Relaxed structures from a DFT study of these cases:
- TiCl4 adsorbed on a full inhibitor layer of bis(dimethylamino)dimethylsilane (bound by SiMe2(NMe2)2 → SiC4H12N* + C2H6N*; 1.1 per nm²) on bare TiN(100)
- the reaction TiCl4 → TiCl3* + Cl* at a full inhibitor layer of bis(dimethylamino)dimethylsilane (bound by SiMe2(NMe2)2 → SiC4H12N* + C2H6N*; 1.1 per nm²) on bare TiN(100)
- TiCl4 adsorbed on a full inhibitor layer of bis(dimethylamino)dimethylsilane (bound by SiMe2(NMe2)2 → SiC4H12N* + C2H6N*; 1.1 per nm²), less one molecule per cell, on bare TiN(100)
- the reaction TiCl4 → TiCl3* + Cl* at a full inhibitor layer of bis(dimethylamino)dimethylsilane (bound by SiMe2(NMe2)2 → SiC4H12N* + C2H6N*; 1.1 per nm²), less one molecule per cell, on bare TiN(100)

They can include metastable forms and reference structures, such as a clean host or a free molecule. Learned potentials proposed many of the starting structures, and made any amorphous part.

A slab (C12Cl4H36N84Si2Ti81), relaxed in r2SCAN+rVV10 with the first 80 atoms held:
219
Lattice="13.3585 0 0 0 13.3585 0 0 0 25" pbc="T T F"
N 0 0 6
N 6.679 0 6
Ti 4.676 0.668 6
Ti 11.355 0.668 6
N 2.672 1.336 6
N 9.351 1.336 6
Ti 0.668 2.004 6
Ti 7.347 2.004 6
N 5.343 2.672 6
N 12.023 2.672 6
Ti 3.34 3.34 6
Ti 10.019 3.34 6
N 1.336 4.008 6
N 8.015 4.008 6
Ti 6.011 4.676 6
Ti 12.691 4.676 6
N 4.008 5.343 6
N 10.687 5.343 6
Ti 2.004 6.011 6
Ti 8.683 6.011 6
N 0 6.679 6
N 6.679 6.679 6
Ti 4.676 7.347 6
Ti 11.355 7.347 6
N 2.672 8.015 6
N 9.351 8.015 6
Ti 0.668 8.683 6
Ti 7.347 8.683 6
N 5.343 9.351 6
N 12.023 9.351 6
Ti 3.34 10.019 6
Ti 10.019 10.019 6
N 1.336 10.687 6
N 8.015 10.687 6
Ti 6.011 11.355 6
Ti 12.691 11.355 6
N 4.008 12.023 6
N 10.687 12.023 6
Ti 2.004 12.691 6
Ti 8.683 12.691 6
Ti 0 0 8.112
Ti 6.679 0 8.112
N 4.676 0.668 8.112
N 11.355 0.668 8.112
Ti 2.672 1.336 8.112
Ti 9.351 1.336 8.112
N 0.668 2.004 8.112
N 7.347 2.004 8.112
Ti 5.343 2.672 8.112
Ti 12.023 2.672 8.112
N 3.34 3.34 8.112
N 10.019 3.34 8.112
Ti 1.336 4.008 8.112
Ti 8.015 4.008 8.112
N 6.011 4.676 8.112
N 12.691 4.676 8.112
Ti 4.008 5.343 8.112
Ti 10.687 5.343 8.112
N 2.004 6.011 8.112
N 8.683 6.011 8.112
Ti 0 6.679 8.112
Ti 6.679 6.679 8.112
N 4.676 7.347 8.112
N 11.355 7.347 8.112
Ti 2.672 8.015 8.112
Ti 9.351 8.015 8.112
N 0.668 8.683 8.112
N 7.347 8.683 8.112
Ti 5.343 9.351 8.112
Ti 12.023 9.351 8.112
N 3.34 10.019 8.112
N 10.019 10.019 8.112
Ti 1.336 10.687 8.112
Ti 8.015 10.687 8.112
N 6.011 11.355 8.112
N 12.691 11.355 8.112
Ti 4.008 12.023 8.112
Ti 10.687 12.023 8.112
N 2.004 12.691 8.112
N 8.683 12.691 8.112
Ti 4.694 0.664 10.204
Ti 11.394 0.656 10.201
N 2.681 1.333 10.246
N 9.362 1.34 10.229
Ti 0.66 1.959 10.208
Ti 7.324 1.993 10.214
N 5.344 2.676 10.226
N 12.029 2.668 10.228
Ti 3.358 3.344 10.221
Ti 10.034 3.354 10.224
N 1.334 4.002 10.235
N 8.013 4.011 10.23
Ti 5.987 4.701 10.213
Ti 12.674 4.685 10.212
N 10.686 5.344 10.244
Ti 2.029 6.037 10.195
Ti 8.699 6.03 10.24
N -0.001 6.68 10.225
Ti 11.338 7.334 10.208
N 2.677 8.023 10.248
N 9.34 8.018 10.235
Ti 0.673 8.679 10.206
Ti 7.314 8.664 10.24
N 12.021 9.358 10.239
Ti 3.375 9.999 10.22
Ti 10.01 10 10.225
N 1.343 10.686 10.232
N 8.013 10.68 10.239
Ti 6.013 11.348 10.245
Ti 12.697 11.391 10.201
N 10.681 12.021 10.235
Ti 1.982 12.699 10.214
Ti 8.668 12.704 10.22
N 6.678 13.355 10.236
N 4.002 5.353 10.253
N 6.672 6.678 10.266
N 5.345 9.349 10.272
N 4.007 12.023 10.252
N 0.005 13.356 10.252
Ti 4.668 7.353 10.417
Ti 2.591 1.358 12.233
Ti 9.37 1.368 12.211
Ti 12.055 2.649 12.214
Ti 5.372 2.761 12.232
Ti 1.328 4.003 12.206
Ti 8.035 3.999 12.203
Ti 0.066 6.657 12.198
Ti 12.045 9.429 12.211
Ti 1.322 10.7 12.21
Ti 8.026 10.693 12.225
Ti 3.987 11.958 12.235
Ti 10.668 12.032 12.22
N 11.354 0.666 12.343
N 7.359 2.019 12.322
N 3.321 3.305 12.33
N 6.004 4.65 12.311
N 12.706 4.669 12.332
Ti 10.683 5.219 12.327
N 1.958 6.015 12.289
N 8.709 5.997 12.348
Ti 9.269 8.052 12.25
N 0.622 8.702 12.3
N 3.331 10.049 12.337
N 12.683 11.34 12.347
N 2.019 12.687 12.349
Ti 6.809 13.349 12.305
N 0.672 2.005 12.363
N 10.032 3.315 12.399
Ti 3.913 5.318 12.362
Ti 6.69 6.605 12.373
Ti 2.628 8.076 12.353
N 7.355 8.685 12.387
N 10.024 10.026 12.383
N 6.02 11.38 12.374
N 8.713 12.696 12.38
N 4.651 7.338 12.532
Ti 5.383 9.358 12.467
Ti 13.357 13.323 12.554
N 4.676 0.675 12.733
N 11.381 7.371 12.691
Si 5.084 0.876 14.418
Si 11.125 7.196 14.405
H 5.704 3.435 14.469
H 8.64 7.936 14.463
N 13.346 13.227 14.513
N 6.78 0.287 14.611
Ti 4.564 7.378 14.628
N 10.954 5.43 14.659
N 5.301 9.335 14.681
H 3.504 10.451 14.7
H 1.14 11.475 14.695
H 6.458 11.594 14.721
H 12.316 1.664 14.793
H 7.638 2.228 14.756
H 13.062 5.135 14.8
Cl 3.428 5.222 14.801
Cl 6.654 6.177 14.826
Cl 2.319 8.196 14.77
H 8.777 0.871 14.888
H 7.392 9.763 14.855
C 5.166 2.639 14.998
H 8.867 5.368 14.951
C 9.583 8.059 15.007
H 4.153 3.003 15.138
H 12.078 3.706 15.108
H 9.783 9.128 15.11
H 8.099 12.096 15.105
C 7.771 1.228 15.153
H 9.717 3.839 15.239
C 0.389 12.056 15.246
C 7.039 12.349 15.227
H 3.292 12.605 15.158
C 12.582 0.759 15.345
C 12.137 4.788 15.256
H 12.678 8.912 15.274
C 4.382 10.291 15.32
C 9.768 4.926 15.363
H 0.073 7.34 15.414
C 6.572 9.349 15.449
C 3.792 0.132 15.544
C 12.477 7.857 15.489
H 4.877 11.242 15.481
H 12.899 11.378 15.454
H 11.636 0.304 15.693
H 3.018 0.9 15.662
H 6.873 8.359 15.769
H 5.632 2.612 15.989
H 9.351 7.666 16.002
H 13.141 1.067 16.242
H 7.721 1.268 16.249
H 0.843 12.314 16.214
H 12.183 4.981 16.335
H 4.051 9.919 16.297
H 6.812 12.343 16.301
H 9.806 5.145 16.438
H 6.457 9.94 16.358
H 12.146 7.797 16.531
H 4.175 13.261 16.542
Cl 4.578 7.412 17.012

A slab (C12Cl4H36N84Si2Ti81), relaxed in r2SCAN+rVV10 with the first 80 atoms held:
219
Lattice="13.3585 0 0 0 13.3585 0 0 0 25" pbc="T T F"
N 0 0 6
N 6.679 0 6
Ti 4.676 0.668 6
Ti 11.355 0.668 6
N 2.672 1.336 6
N 9.351 1.336 6
Ti 0.668 2.004 6
Ti 7.347 2.004 6
N 5.343 2.672 6
N 12.023 2.672 6
Ti 3.34 3.34 6
Ti 10.019 3.34 6
N 1.336 4.008 6
N 8.015 4.008 6
Ti 6.011 4.676 6
Ti 12.691 4.676 6
N 4.008 5.343 6
N 10.687 5.343 6
Ti 2.004 6.011 6
Ti 8.683 6.011 6
N 0 6.679 6
N 6.679 6.679 6
Ti 4.676 7.347 6
Ti 11.355 7.347 6
N 2.672 8.015 6
N 9.351 8.015 6
Ti 0.668 8.683 6
Ti 7.347 8.683 6
N 5.343 9.351 6
N 12.023 9.351 6
Ti 3.34 10.019 6
Ti 10.019 10.019 6
N 1.336 10.687 6
N 8.015 10.687 6
Ti 6.011 11.355 6
Ti 12.691 11.355 6
N 4.008 12.023 6
N 10.687 12.023 6
Ti 2.004 12.691 6
Ti 8.683 12.691 6
Ti 0 0 8.112
Ti 6.679 0 8.112
N 4.676 0.668 8.112
N 11.355 0.668 8.112
Ti 2.672 1.336 8.112
Ti 9.351 1.336 8.112
N 0.668 2.004 8.112
N 7.347 2.004 8.112
Ti 5.343 2.672 8.112
Ti 12.023 2.672 8.112
N 3.34 3.34 8.112
N 10.019 3.34 8.112
Ti 1.336 4.008 8.112
Ti 8.015 4.008 8.112
N 6.011 4.676 8.112
N 12.691 4.676 8.112
Ti 4.008 5.343 8.112
Ti 10.687 5.343 8.112
N 2.004 6.011 8.112
N 8.683 6.011 8.112
Ti 0 6.679 8.112
Ti 6.679 6.679 8.112
N 4.676 7.347 8.112
N 11.355 7.347 8.112
Ti 2.672 8.015 8.112
Ti 9.351 8.015 8.112
N 0.668 8.683 8.112
N 7.347 8.683 8.112
Ti 5.343 9.351 8.112
Ti 12.023 9.351 8.112
N 3.34 10.019 8.112
N 10.019 10.019 8.112
Ti 1.336 10.687 8.112
Ti 8.015 10.687 8.112
N 6.011 11.355 8.112
N 12.691 11.355 8.112
Ti 4.008 12.023 8.112
Ti 10.687 12.023 8.112
N 2.004 12.691 8.112
N 8.683 12.691 8.112
Ti 4.696 0.67 10.241
Ti 11.392 0.654 10.201
N 2.678 1.33 10.238
N 9.365 1.34 10.23
Ti 0.662 1.979 10.208
Ti 7.333 1.989 10.211
N 5.341 2.68 10.219
N 12.025 2.668 10.23
Ti 3.323 3.333 10.206
Ti 10.033 3.358 10.225
N 8.018 4.011 10.225
Ti 6.008 4.695 10.212
Ti 12.705 4.674 10.225
N 10.694 5.34 10.244
Ti 2.004 6.01 10.217
Ti 8.696 6.034 10.234
N 13.354 6.675 10.237
Ti 11.342 7.327 10.218
N 2.675 8.014 10.247
N 9.344 8.02 10.228
Ti 0.678 8.669 10.212
Ti 7.318 8.671 10.242
N 12.022 9.353 10.239
Ti 3.367 10.005 10.224
Ti 10.011 10.003 10.222
N 1.34 10.686 10.23
N 8.013 10.684 10.239
Ti 6.01 11.35 10.247
Ti 12.696 11.383 10.198
N 4.003 12.026 10.249
N 10.681 12.021 10.234
Ti 1.977 12.704 10.214
Ti 8.668 12.706 10.221
N 0.001 13.356 10.245
N 6.679 13.355 10.235
N 1.333 3.998 10.261
N 4.005 5.354 10.254
N 6.673 6.684 10.255
N 5.344 9.356 10.277
Ti 4.669 7.373 10.406
Ti 2.581 1.363 12.227
Ti 9.369 1.367 12.212
Ti 12.055 2.647 12.217
Ti 5.388 2.763 12.222
Ti 8.028 4.003 12.2
Ti 0.074 6.635 12.222
Ti 9.278 8.061 12.242
Ti 12.047 9.423 12.211
Ti 1.32 10.699 12.207
Ti 8.024 10.696 12.226
Ti 3.976 11.961 12.23
Ti 10.665 12.03 12.218
N 11.35 0.665 12.343
N 0.651 1.969 12.291
N 7.361 2.021 12.33
N 3.353 3.323 12.296
N 6.013 4.665 12.32
N 12.696 4.662 12.343
Ti 10.666 5.222 12.327
Ti 3.936 5.289 12.26
N 1.981 5.987 12.332
N 8.71 6.004 12.338
Ti 2.62 8.073 12.345
N 0.62 8.699 12.305
N 12.681 11.338 12.342
N 2.014 12.686 12.345
Ti 6.799 13.35 12.306
N 10.028 3.315 12.393
Ti 1.331 3.983 12.422
Ti 6.71 6.626 12.352
N 7.355 8.7 12.392
N 3.323 10.046 12.358
N 10.025 10.029 12.378
N 6.017 11.389 12.37
N 8.71 12.699 12.388
N 4.649 7.333 12.488
Ti 5.375 9.383 12.468
Ti 13.351 13.32 12.554
N 4.666 0.686 12.665
N 11.378 7.369 12.692
Si 5.009 0.919 14.364
H 5.698 3.464 14.425
Si 11.1 7.184 14.403
H 8.674 8.065 14.428
Ti 4.529 7.347 14.48
N 13.344 13.222 14.503
N 6.675 0.273 14.608
N 10.814 5.435 14.64
H 1.078 11.434 14.693
H 6.192 11.6 14.732
H 12.511 1.753 14.802
H 7.602 2.172 14.79
Cl 1.507 3.546 14.772
H 8.718 5.405 14.825
Cl 6.705 6.42 14.809
Cl 2.277 8.049 14.767
N 5.194 9.303 14.772
H 3.357 10.366 14.792
C 5.074 2.703 14.912
H 12.896 5.041 14.859
H 8.679 0.774 14.986
H 4.059 3.104 14.962
C 9.609 8.141 14.993
H 11.846 3.664 15.107
H 9.865 9.198 15.095
H 7.866 11.985 15.126
H 3.289 12.574 15.084
C 7.677 1.17 15.2
H 9.538 3.878 15.202
H 7.255 9.002 15.179
C 0.349 12.044 15.242
C 6.827 12.322 15.233
C 12.617 0.798 15.322
C 11.942 4.739 15.273
C 9.589 4.969 15.294
H 12.741 8.792 15.313
C 3.683 0.169 15.433
H 2.845 0.878 15.427
C 4.199 10.16 15.447
H 0.032 7.168 15.457
C 12.473 7.75 15.515
H 12.839 11.394 15.457
H 11.605 0.433 15.582
C 6.343 9.249 15.705
H 4.661 11.099 15.746
H 5.454 2.679 15.939
Cl 3.911 5.647 15.917
H 9.34 7.756 15.982
H 6.474 10.208 16.207
H 0.815 12.296 16.207
H 13.148 1.015 16.26
H 7.568 1.221 16.291
H 6.595 12.355 16.306
H 11.954 4.913 16.356
H 9.577 5.216 16.364
H 3.81 9.693 16.361
H 4.004 0.052 16.472
H 12.114 7.698 16.548
H 6.196 8.509 16.503

A slab (C12Cl4H36N84Si2Ti81), relaxed in r2SCAN+rVV10 with the first 80 atoms held:
219
Lattice="13.3585 0 0 0 13.3585 0 0 0 25" pbc="T T F"
N 0 0 6
N 6.679 0 6
Ti 4.676 0.668 6
Ti 11.355 0.668 6
N 2.672 1.336 6
N 9.351 1.336 6
Ti 0.668 2.004 6
Ti 7.347 2.004 6
N 5.343 2.672 6
N 12.023 2.672 6
Ti 3.34 3.34 6
Ti 10.019 3.34 6
N 1.336 4.008 6
N 8.015 4.008 6
Ti 6.011 4.676 6
Ti 12.691 4.676 6
N 4.008 5.343 6
N 10.687 5.343 6
Ti 2.004 6.011 6
Ti 8.683 6.011 6
N 0 6.679 6
N 6.679 6.679 6
Ti 4.676 7.347 6
Ti 11.355 7.347 6
N 2.672 8.015 6
N 9.351 8.015 6
Ti 0.668 8.683 6
Ti 7.347 8.683 6
N 5.343 9.351 6
N 12.023 9.351 6
Ti 3.34 10.019 6
Ti 10.019 10.019 6
N 1.336 10.687 6
N 8.015 10.687 6
Ti 6.011 11.355 6
Ti 12.691 11.355 6
N 4.008 12.023 6
N 10.687 12.023 6
Ti 2.004 12.691 6
Ti 8.683 12.691 6
Ti 0 0 8.112
Ti 6.679 0 8.112
N 4.676 0.668 8.112
N 11.355 0.668 8.112
Ti 2.672 1.336 8.112
Ti 9.351 1.336 8.112
N 0.668 2.004 8.112
N 7.347 2.004 8.112
Ti 5.343 2.672 8.112
Ti 12.023 2.672 8.112
N 3.34 3.34 8.112
N 10.019 3.34 8.112
Ti 1.336 4.008 8.112
Ti 8.015 4.008 8.112
N 6.011 4.676 8.112
N 12.691 4.676 8.112
Ti 4.008 5.343 8.112
Ti 10.687 5.343 8.112
N 2.004 6.011 8.112
N 8.683 6.011 8.112
Ti 0 6.679 8.112
Ti 6.679 6.679 8.112
N 4.676 7.347 8.112
N 11.355 7.347 8.112
Ti 2.672 8.015 8.112
Ti 9.351 8.015 8.112
N 0.668 8.683 8.112
N 7.347 8.683 8.112
Ti 5.343 9.351 8.112
Ti 12.023 9.351 8.112
N 3.34 10.019 8.112
N 10.019 10.019 8.112
Ti 1.336 10.687 8.112
Ti 8.015 10.687 8.112
N 6.011 11.355 8.112
N 12.691 11.355 8.112
Ti 4.008 12.023 8.112
Ti 10.687 12.023 8.112
N 2.004 12.691 8.112
N 8.683 12.691 8.112
N 6.68 0 10.227
Ti 4.693 0.671 10.243
Ti 11.393 0.653 10.199
N 2.679 1.336 10.245
N 9.365 1.34 10.226
Ti 0.663 1.977 10.201
Ti 7.331 1.994 10.212
N 5.339 2.682 10.227
N 12.025 2.669 10.227
Ti 3.33 3.355 10.228
Ti 10.031 3.356 10.221
N 8.013 4.012 10.228
Ti 5.992 4.7 10.224
Ti 12.703 4.675 10.227
N 10.694 5.339 10.24
Ti 2.019 6.007 10.224
Ti 8.697 6.031 10.236
N 0.002 6.673 10.239
Ti 11.343 7.326 10.222
N 2.674 8.015 10.249
N 9.344 8.018 10.231
Ti 0.675 8.67 10.216
Ti 7.318 8.673 10.243
N 12.023 9.352 10.238
Ti 3.368 10.006 10.227
Ti 10.013 10.001 10.222
N 1.341 10.685 10.231
N 8.015 10.684 10.236
Ti 6.012 11.355 10.242
Ti 12.698 11.382 10.195
N 4.002 12.028 10.249
N 10.683 12.02 10.232
Ti 1.975 12.703 10.215
Ti 8.671 12.704 10.214
N 0.001 13.354 10.243
N 1.333 3.999 10.268
N 4.004 5.353 10.258
N 6.673 6.684 10.259
N 5.344 9.356 10.272
Ti 4.665 7.362 10.404
Ti 2.573 1.369 12.239
Ti 9.369 1.366 12.205
Ti 12.055 2.648 12.212
Ti 5.384 2.762 12.231
Ti 8.032 4.001 12.201
Ti 0.07 6.635 12.222
Ti 9.281 8.064 12.242
Ti 12.047 9.423 12.21
Ti 1.321 10.702 12.209
Ti 8.033 10.698 12.221
Ti 3.972 11.969 12.229
Ti 10.667 12.028 12.213
N 11.35 0.663 12.338
N 0.64 1.958 12.258
N 7.361 2.021 12.326
N 3.346 3.311 12.31
N 6.019 4.667 12.332
N 12.694 4.66 12.344
Ti 10.664 5.218 12.32
N 1.967 5.999 12.335
N 8.71 6.004 12.346
Ti 2.61 8.085 12.344
N 0.62 8.7 12.317
N 12.682 11.336 12.331
Ti 6.809 13.343 12.291
N 10.027 3.312 12.39
Ti 1.323 3.97 12.408
Ti 3.922 5.304 12.357
Ti 6.721 6.622 12.35
N 7.362 8.704 12.388
Ti 5.395 9.416 12.439
N 10.028 10.029 12.381
N 3.326 10.057 12.355
N 6.023 11.397 12.367
N 2.008 12.692 12.353
N 8.717 12.698 12.377
N 4.662 7.362 12.451
Ti 13.339 13.319 12.561
N 4.68 0.68 12.668
N 11.375 7.363 12.685
Si 5.052 0.848 14.367
Si 11.12 7.16 14.397
Ti 4.575 7.443 14.388
H 5.689 3.394 14.48
H 8.708 8.044 14.466
N 13.282 13.19 14.509
N 6.731 0.224 14.585
N 10.814 5.415 14.635
H 1.171 11.498 14.652
H 6.304 11.539 14.713
H 12.014 1.471 14.802
H 7.628 2.14 14.758
Cl 1.391 3.27 14.769
H 8.717 5.427 14.81
Cl 2.343 8.128 14.821
N 5.255 9.351 14.816
H 3.438 10.436 14.821
H 8.734 0.758 14.919
H 12.887 4.979 14.858
Cl 3.748 5.339 14.897
Cl 6.685 6.451 14.867
C 5.123 2.598 14.98
C 9.65 8.131 15.017
H 4.097 2.948 15.082
H 11.814 3.618 15.085
H 9.907 9.19 15.098
H 7.98 11.967 15.061
H 3.285 12.531 15.056
C 7.73 1.137 15.16
H 9.501 3.877 15.167
H 7.317 9.044 15.212
C 0.412 12.044 15.229
C 6.935 12.275 15.197
C 11.926 4.69 15.265
C 9.577 4.965 15.276
H 0.096 7.118 15.341
H 12.787 8.74 15.303
C 3.716 0.099 15.426
C 12.451 0.643 15.363
H 2.906 0.84 15.436
C 12.536 7.688 15.472
C 4.277 10.227 15.478
H 12.962 11.329 15.468
C 6.405 9.283 15.743
H 11.616 0.056 15.791
H 4.749 11.164 15.768
H 5.552 2.55 15.988
H 9.398 7.761 16.016
H 13.021 1.076 16.196
H 0.889 12.328 16.18
H 7.649 1.178 16.254
H 6.54 10.232 16.263
H 6.734 12.302 16.277
H 11.935 4.851 16.351
H 9.565 5.196 16.351
H 3.877 9.779 16.398
H 12.233 7.584 16.52
H 6.264 8.531 16.53
H 4.034 13.302 16.461

A slab (C12H36N84Si2Ti80), relaxed in r2SCAN+rVV10 with the first 80 atoms held:
214
Lattice="13.3585 0 0 0 13.3585 0 0 0 25" pbc="T T F"
N 0 0 6
N 6.679 0 6
Ti 4.676 0.668 6
Ti 11.355 0.668 6
N 2.672 1.336 6
N 9.351 1.336 6
Ti 0.668 2.004 6
Ti 7.347 2.004 6
N 5.343 2.672 6
N 12.023 2.672 6
Ti 3.34 3.34 6
Ti 10.019 3.34 6
N 1.336 4.008 6
N 8.015 4.008 6
Ti 6.011 4.676 6
Ti 12.691 4.676 6
N 4.008 5.343 6
N 10.687 5.343 6
Ti 2.004 6.011 6
Ti 8.683 6.011 6
N 0 6.679 6
N 6.679 6.679 6
Ti 4.676 7.347 6
Ti 11.355 7.347 6
N 2.672 8.015 6
N 9.351 8.015 6
Ti 0.668 8.683 6
Ti 7.347 8.683 6
N 5.343 9.351 6
N 12.023 9.351 6
Ti 3.34 10.019 6
Ti 10.019 10.019 6
N 1.336 10.687 6
N 8.015 10.687 6
Ti 6.011 11.355 6
Ti 12.691 11.355 6
N 4.008 12.023 6
N 10.687 12.023 6
Ti 2.004 12.691 6
Ti 8.683 12.691 6
Ti 0 0 8.112
Ti 6.679 0 8.112
N 4.676 0.668 8.112
N 11.355 0.668 8.112
Ti 2.672 1.336 8.112
Ti 9.351 1.336 8.112
N 0.668 2.004 8.112
N 7.347 2.004 8.112
Ti 5.343 2.672 8.112
Ti 12.023 2.672 8.112
N 3.34 3.34 8.112
N 10.019 3.34 8.112
Ti 1.336 4.008 8.112
Ti 8.015 4.008 8.112
N 6.011 4.676 8.112
N 12.691 4.676 8.112
Ti 4.008 5.343 8.112
Ti 10.687 5.343 8.112
N 2.004 6.011 8.112
N 8.683 6.011 8.112
Ti 0 6.679 8.112
Ti 6.679 6.679 8.112
N 4.676 7.347 8.112
N 11.355 7.347 8.112
Ti 2.672 8.015 8.112
Ti 9.351 8.015 8.112
N 0.668 8.683 8.112
N 7.347 8.683 8.112
Ti 5.343 9.351 8.112
Ti 12.023 9.351 8.112
N 3.34 10.019 8.112
N 10.019 10.019 8.112
Ti 1.336 10.687 8.112
Ti 8.015 10.687 8.112
N 6.011 11.355 8.112
N 12.691 11.355 8.112
Ti 4.008 12.023 8.112
Ti 10.687 12.023 8.112
N 2.004 12.691 8.112
N 8.683 12.691 8.112
Ti 4.692 0.659 10.227
Ti 11.388 0.658 10.207
N 2.677 1.333 10.238
N 9.36 1.338 10.237
Ti 0.658 1.974 10.214
Ti 7.329 1.991 10.229
N 5.341 2.668 10.233
N 12.023 2.673 10.236
Ti 3.346 3.327 10.219
Ti 10.023 3.357 10.229
N 1.331 4.002 10.239
N 8.013 4.009 10.231
Ti 6.007 4.671 10.218
Ti 12.67 4.696 10.239
N 4.006 5.35 10.234
N 10.687 5.345 10.24
Ti 1.999 6.019 10.223
Ti 8.713 6.017 10.229
N -0.001 6.68 10.233
N 6.681 6.679 10.236
Ti 11.355 7.332 10.212
Ti 4.678 7.373 10.198
N 2.671 8.02 10.231
N 9.344 8.02 10.238
Ti 0.655 8.674 10.223
Ti 7.315 8.698 10.224
N 12.024 9.358 10.239
Ti 3.379 10.013 10.224
Ti 10.026 10.009 10.221
N 1.344 10.683 10.235
N 8.018 10.687 10.236
Ti 6.009 11.352 10.229
Ti 12.7 11.385 10.209
N 4.003 12.024 10.24
N 10.682 12.026 10.238
Ti 1.982 12.704 10.213
Ti 8.662 12.699 10.227
N 6.678 13.354 10.24
N 0.002 0 10.252
N 5.345 9.354 10.256
Ti 2.583 1.365 12.223
Ti 9.364 1.365 12.22
Ti 12.049 2.656 12.225
Ti 5.36 2.769 12.232
Ti 1.344 4.011 12.216
Ti 8.009 4.009 12.216
Ti 3.98 5.349 12.22
Ti 0.101 6.656 12.239
Ti 6.667 6.657 12.219
Ti 2.683 8.036 12.223
Ti 9.27 8.056 12.223
Ti 12.045 9.436 12.218
Ti 1.327 10.686 12.212
Ti 8.018 10.685 12.223
Ti 3.98 11.931 12.229
Ti 10.666 12.035 12.225
N 11.348 0.671 12.347
Ti 10.637 5.233 12.317
N 4.67 7.326 12.318
N 6.011 11.362 12.348
N 2.017 12.68 12.336
Ti 6.803 13.341 12.309
N 0.668 2.012 12.369
N 7.345 2.013 12.369
N 3.335 3.337 12.382
N 10.018 3.321 12.404
N 6.004 4.686 12.399
N 12.698 4.678 12.38
N 2.014 6.017 12.397
N 8.676 6.021 12.368
N 0.665 8.691 12.382
N 7.35 8.679 12.387
N 3.332 10.02 12.363
N 10.021 10.02 12.386
N 12.683 11.345 12.362
N 8.708 12.694 12.394
Ti 5.361 9.33 12.525
Ti 0.002 13.331 12.523
N 4.657 0.676 12.672
N 11.361 7.374 12.699
Si 4.908 0.566 14.384
Si 11.375 7.095 14.403
N 5.22 9.157 14.525
N 0.018 13.307 14.514
N 6.608 0.058 14.646
H 3.125 9.038 14.637
N 10.684 5.461 14.673
H 0.503 6.486 14.671
H 12.882 1.955 14.781
H 5.223 3.056 14.831
H 0.849 11.401 14.796
H 3.883 11.637 14.787
H 7.398 2.011 14.851
H 12.529 4.449 14.866
H 8.681 6.13 14.876
H 7.271 9.234 14.942
H 6.147 11.353 14.855
H 9.315 8.43 14.991
H 7.862 11.778 15.045
H 8.563 0.696 15.072
H 11.089 3.459 15.148
H 8.921 4.393 15.094
H 3.972 7.525 15.068
C 4.019 8.631 15.126
H 2.742 12.964 15.085
C 4.658 2.213 15.25
H 3.602 2.497 15.216
C 13.1 7.117 15.15
H 0.131 8.138 15.156
C 3.787 12.658 15.185
C 7.531 1.015 15.267
C 12.728 0.986 15.269
C 11.535 4.447 15.307
C 9.354 5.383 15.29
H 6.518 7.683 15.349
C 10.345 8.339 15.349
C 6.356 8.783 15.328
H 10.792 9.335 15.269
C 0.138 12.091 15.27
C 6.833 12.097 15.256
H 11.635 0.834 15.368
H 12.539 11.542 15.366
H 13.041 6.769 16.187
H 3.946 8.894 16.194
H 13.136 1.067 16.29
H 4.96 2.131 16.299
H 6.717 12.142 16.348
H 0.506 12.28 16.292
H 4.027 12.576 16.25
H 7.393 1.052 16.356
H 11.618 4.609 16.391
H 9.413 5.511 16.38
H 10.295 8.072 16.409
H 6.237 9.096 16.38
